Relaxed point defects in Zr4SiFe7 (Pnnm)

Each is one defect in a periodic cell, named by the atoms that it adds and removes. Nearby atoms may have rearranged, and its site needn't be the most stable one. Unless it was free, the lattice is the bulk crystal's, which may come from another functional.

One Zr vacancy (Fe28Si4Zr15, net moment 50.9 μB), relaxed in r2SCAN:
47
Lattice="0 -8.256 -4.9959 0 8.256 -4.9959 8.6728 0 4.9959" pbc="T T T"
Zr 1.459 -0.519 -7.51
Fe 0.723 2.08 -6.261
Fe 3.606 -2.01 -6.24
Fe 1.454 -2.006 -4.996
Zr 5.763 -0.548 -4.996
Si 8.659 -0.011 -4.996
Zr 2.886 0.545 -4.996
Zr 2.838 3.666 -4.996
Fe 1.454 6.194 -4.996
Fe 3.606 -2.01 -3.752
Fe 5.06 2.053 -3.766
Fe 3.6 6.224 -3.76
Fe 0.681 -6.193 -3.74
Fe 7.938 -2.094 -3.741
Fe 0.723 2.08 -3.731
Zr 1.555 -3.68 -2.721
Si 4.365 4.132 -2.557
Fe 4.328 -8.234 -2.506
Fe 2.878 -6.168 -2.487
Zr 7.251 -4.62 -2.52
Fe 5.792 -2.065 -2.5
Zr 1.459 -0.519 -2.482
Fe 4.328 0.022 -2.49
Zr 7.203 0.506 -2.499
Fe 2.878 2.088 -2.509
Zr 7.251 3.636 -2.476
Fe 5.792 6.191 -2.496
Si 4.365 -4.124 -2.439
Zr 1.555 4.576 -2.274
Fe 7.939 -2.065 -1.254
Fe 0.681 2.063 -1.256
Fe 5.061 2.065 -1.266
Fe 7.938 6.162 -1.255
Fe 5.06 -6.203 -1.23
Fe 3.6 -2.032 -1.235
Fe 7.196 -6.207 0
Fe 8.657 -4.135 0
Zr 5.809 -3.611 0
Zr 5.739 -0.499 0
Si 8.658 0.017 0
Zr 2.873 0.746 0
Fe 7.194 2.06 0
Fe 8.671 4.138 0
Zr 5.543 4.564 0
Fe 7.939 -2.065 1.254
Fe 5.061 2.065 1.266
Zr 7.203 0.506 2.499

One Fe vacancy (Fe27Si4Zr16, net moment 45.8 μB), relaxed in r2SCAN:
47
Lattice="0 -8.256 -4.9959 0 8.256 -4.9959 8.6728 0 4.9959" pbc="T T T"
Zr 1.453 -0.52 -7.492
Fe 0.723 2.064 -6.252
Fe 3.608 -2.05 -6.236
Si 0.002 -8.219 -4.996
Zr 2.896 -4.627 -4.996
Fe 1.473 -2.077 -4.996
Zr 5.778 -0.516 -4.996
Zr 2.894 0.516 -4.996
Zr 2.882 3.618 -4.996
Fe 0 4.128 -4.996
Fe 1.453 6.209 -4.996
Fe 3.608 -2.05 -3.756
Fe 5.064 2.05 -3.756
Fe 3.611 6.198 -3.751
Fe 0.729 -6.15 -3.728
Fe 7.95 -2.064 -3.739
Fe 0.723 2.064 -3.739
Fe 2.871 -6.188 -2.498
Zr 7.229 -4.642 -2.516
Si 4.336 -4.128 -2.498
Zr 1.444 -3.614 -2.48
Fe 5.802 -2.068 -2.498
Zr 1.453 -0.52 -2.499
Fe 4.336 0 -2.494
Zr 7.219 0.52 -2.499
Fe 2.871 2.068 -2.498
Zr 7.229 3.614 -2.48
Si 4.336 4.128 -2.498
Zr 1.444 4.642 -2.516
Fe 5.802 6.188 -2.498
Fe 7.943 -2.106 -1.268
Fe 0.729 2.106 -1.268
Fe 7.95 6.192 -1.257
Fe 5.064 -6.205 -1.24
Fe 3.611 -2.058 -1.245
Fe 5.062 2.058 -1.245
Fe 7.2 -6.179 0
Zr 5.776 -3.629 0
Zr 5.78 -0.532 0
Si 8.671 -0.037 0
Zr 2.893 0.532 0
Fe 7.22 2.047 0
Zr 5.791 4.638 0
Fe 5.062 2.058 1.245
Fe 7.943 -2.106 1.268
Fe 4.336 0 2.494
Zr 7.219 0.52 2.499

One Si vacancy (Fe28Si3Zr16, net moment 48.3 μB), relaxed in r2SCAN:
47
Lattice="0 -8.256 -4.9959 0 8.256 -4.9959 8.6728 0 4.9959" pbc="T T T"
Zr 1.473 -0.495 -7.467
Fe 0.724 2.082 -6.25
Fe 3.607 -2.058 -6.24
Zr 2.883 -4.637 -4.996
Fe 0.001 -4.171 -4.996
Fe 1.452 -2.06 -4.996
Zr 5.737 -0.522 -4.996
Si 0 0 -4.996
Zr 2.893 0.537 -4.996
Zr 2.879 3.633 -4.996
Fe -0.001 4.171 -4.996
Fe 1.439 6.268 -4.996
Fe 3.607 -2.058 -3.752
Fe 5.069 2.051 -3.752
Fe 3.604 6.205 -3.752
Fe 0.727 -6.23 -3.748
Fe 7.946 -2.026 -3.748
Fe 0.724 2.082 -3.742
Fe 2.877 -6.182 -2.503
Zr 7.231 -4.656 -2.5
Si 4.336 -4.128 -2.499
Zr 1.442 -3.6 -2.5
Fe 5.796 -2.074 -2.503
Zr 1.473 -0.495 -2.525
Fe 4.336 0 -2.498
Zr 7.2 0.495 -2.471
Fe 2.877 2.074 -2.493
Zr 7.231 3.6 -2.496
Si 4.336 4.128 -2.497
Zr 1.442 4.656 -2.496
Fe 5.796 6.182 -2.493
Fe 7.949 -2.082 -1.254
Fe 5.069 -6.205 -1.244
Fe 3.604 -2.051 -1.244
Fe 0.727 2.026 -1.248
Fe 5.065 2.058 -1.244
Fe 7.946 6.23 -1.248
Fe 7.234 -6.268 0
Zr 5.794 -3.633 0
Zr 5.78 -0.537 0
Zr 2.936 0.522 0
Fe 7.221 2.06 0
Zr 5.79 4.637 0
Fe 5.065 2.058 1.244
Fe 7.949 -2.082 1.254
Fe 4.336 0 2.498
Zr 7.2 0.495 2.471
